Relaxed structures from a DFT study of P at the Σ9 (221)[1-10] symmetric tilt grain boundary in fcc Rh

They can include metastable forms and reference structures, such as a clean host or a free molecule. Learned potentials proposed many of the starting structures, and made any amorphous part.

A bicrystal and its third vector (PRh152), relaxed in r2SCAN:
153
Lattice="5.3749 8.0623 0.0075 -5.3749 8.0623 0.0075 -0.0001 0.0229 24.7259" pbc="T T T"
Rh 0.67 2.044 0.543
Rh -2.015 10.107 0.543
Rh 0.673 10.106 0.547
Rh 3.357 10.106 0.547
Rh -0.674 4.206 1.093
Rh 2.015 4.206 1.098
Rh -0.671 12.268 1.101
Rh 2.015 12.267 1.103
Rh -2.016 6.545 1.673
Rh 0.671 6.543 1.687
Rh 3.358 6.543 1.68
Rh 0.671 14.607 1.68
Rh -3.36 8.728 2.369
Rh -0.67 8.728 2.367
Rh 2.015 8.729 2.376
Rh 4.7 8.728 2.367
Rh 0.672 2.917 3.01
Rh -2.016 10.979 3.01
Rh 0.672 10.978 3.017
Rh 3.359 10.978 3.017
Rh -3.36 5.164 3.601
Rh -0.675 5.165 3.599
Rh 2.015 5.167 3.605
Rh -0.67 13.228 3.607
Rh -4.705 7.383 4.235
Rh -2.015 7.383 4.235
Rh 3.359 7.388 4.244
Rh 0.671 7.388 4.252
Rh -0.673 1.568 4.898
Rh -3.36 9.615 4.881
Rh -0.672 9.63 4.905
Rh 2.015 9.631 4.915
Rh -2.017 3.831 5.516
Rh 0.671 3.829 5.511
Rh -2.016 11.891 5.511
Rh 0.672 11.893 5.523
Rh -3.36 6.044 6.149
Rh -0.674 6.046 6.149
Rh 2.015 6.05 6.151
Rh -0.671 14.109 6.156
Rh -4.7 8.266 6.78
Rh -2.019 8.266 6.773
Rh 0.67 8.27 6.792
Rh 3.36 8.27 6.792
Rh -3.36 10.502 7.348
Rh -0.675 2.465 7.393
Rh -0.67 10.527 7.401
Rh 2.015 10.531 7.41
Rh 0.666 4.701 8.035
Rh -2.01 12.763 8.035
Rh -2.018 4.708 8.064
Rh 0.673 12.77 8.071
Rh -3.36 6.922 8.698
Rh -0.684 6.932 8.678
Rh 2.015 6.939 8.689
Rh -0.66 14.994 8.686
Rh 0.667 1.104 9.282
Rh -2.011 9.166 9.282
Rh 0.667 9.186 9.307
Rh 3.364 9.186 9.307
Rh 2.015 3.316 9.84
Rh -0.7 3.361 9.935
Rh -0.645 11.424 9.943
Rh 2.015 11.438 9.971
Rh 0.651 5.601 10.623
Rh 3.379 5.601 10.616
Rh -2.014 5.554 10.668
Rh 0.669 13.616 10.675
Rh -3.359 7.878 11.193
Rh -0.665 7.877 11.191
Rh 2.016 7.942 11.196
Rh 4.696 7.877 11.191
Rh 0.66 1.969 11.816
Rh -2.004 10.032 11.816
Rh 0.665 10.069 11.814
Rh 3.366 10.069 11.814
P 2.014 4.124 11.891
Rh -3.361 6.069 12.915
Rh -0.698 6.083 12.937
Rh -0.65 14.146 12.944
Rh 2.013 6.197 12.95
Rh -2.028 3.897 13.482
Rh 0.681 11.96 13.489
Rh 0.595 3.852 13.607
Rh -1.942 11.915 13.607
Rh -0.675 1.555 14.073
Rh -3.361 9.619 14.111
Rh -0.671 9.617 14.08
Rh 2.014 9.625 14.074
Rh -4.703 7.441 14.768
Rh -2.019 7.441 14.768
Rh 0.659 7.438 14.791
Rh 3.368 7.438 14.783
Rh -3.361 5.194 15.412
Rh -0.681 5.204 15.431
Rh -0.667 13.267 15.439
Rh 2.014 5.201 15.473
Rh 0.671 11.003 16.011
Rh 3.356 11.003 16.011
Rh 0.673 2.932 16.064
Rh -2.02 10.994 16.064
Rh -3.361 8.775 16.677
Rh -0.675 8.78 16.668
Rh 2.014 8.785 16.662
Rh 4.703 8.78 16.668
Rh -2.024 6.542 17.324
Rh 0.665 6.54 17.328
Rh 3.362 6.54 17.321
Rh 0.677 14.605 17.331
Rh -0.678 4.276 17.934
Rh -0.669 12.338 17.942
Rh 2.014 12.34 17.93
Rh 2.014 4.273 17.955
Rh 0.669 2.054 18.588
Rh -2.016 10.117 18.588
Rh 0.671 10.121 18.566
Rh 3.357 10.121 18.566
Rh -3.361 7.904 19.206
Rh -0.674 7.904 19.2
Rh 2.014 7.903 19.201
Rh 4.702 7.904 19.2
Rh -2.019 5.642 19.811
Rh 0.669 5.642 19.82
Rh 3.359 5.642 19.812
Rh 0.672 13.704 19.819
Rh -0.675 3.401 20.469
Rh 2.014 3.4 20.483
Rh -0.672 11.463 20.477
Rh 2.014 11.463 20.472
Rh 0.669 1.179 21.125
Rh -2.016 9.242 21.125
Rh 0.671 9.241 21.113
Rh 3.356 9.241 21.113
Rh -3.361 6.99 21.707
Rh -0.674 6.991 21.703
Rh 2.014 6.99 21.707
Rh -0.673 15.053 21.71
Rh -2.018 4.741 22.348
Rh 0.67 4.741 22.359
Rh -2.017 12.804 22.359
Rh 0.671 12.803 22.356
Rh -0.676 2.559 23.035
Rh -0.671 10.621 23.043
Rh 2.014 10.621 23.04
Rh -3.361 10.619 23.053
Rh -4.706 8.28 23.633
Rh -2.017 8.28 23.626
Rh 0.671 8.284 23.618
Rh 3.357 8.284 23.618
Rh -3.361 6.12 24.172
Rh -0.671 6.122 24.172
Rh 2.014 6.125 24.179
Rh -0.676 14.184 24.18

A bicrystal and its third vector (PRh38), relaxed in r2SCAN:
39
Lattice="2.6874 0 0 0 8.0623 0.0087 -0.0001 0.0266 25.0105" pbc="T T T"
Rh 0.672 2.04 0.544
Rh 2.016 4.204 1.087
Rh 0.671 6.536 1.688
Rh 2.015 0.664 2.367
Rh 0.671 2.917 3.008
Rh 2.015 5.157 3.607
Rh 0.671 7.369 4.246
Rh 2.015 1.553 4.88
Rh 0.672 3.82 5.515
Rh 2.015 6.035 6.168
Rh 0.671 0.212 6.771
Rh 2.015 2.446 7.373
Rh 0.672 4.686 8.055
Rh 2.015 6.933 8.675
Rh 0.672 1.105 9.295
Rh 2.016 3.315 9.946
Rh 0.672 5.643 10.694
Rh 2.014 7.923 11.198
Rh 0.672 1.955 11.996
P 2.013 4.172 12.021
Rh 2.015 6.265 13.11
Rh 0.67 3.87 13.852
Rh 2.015 1.556 14.349
Rh 0.671 7.438 15.043
Rh 2.014 5.224 15.74
Rh 0.67 2.931 16.343
Rh 2.014 0.72 16.939
Rh 0.671 6.55 17.609
Rh 2.014 4.277 18.222
Rh 0.671 2.055 18.871
Rh 2.014 7.905 19.49
Rh 0.671 5.649 20.101
Rh 2.014 3.411 20.761
Rh 0.671 1.19 21.399
Rh 2.014 7.003 21.993
Rh 0.671 4.756 22.64
Rh 2.014 2.572 23.327
Rh 0.67 0.232 23.902
Rh 2.014 6.137 24.463
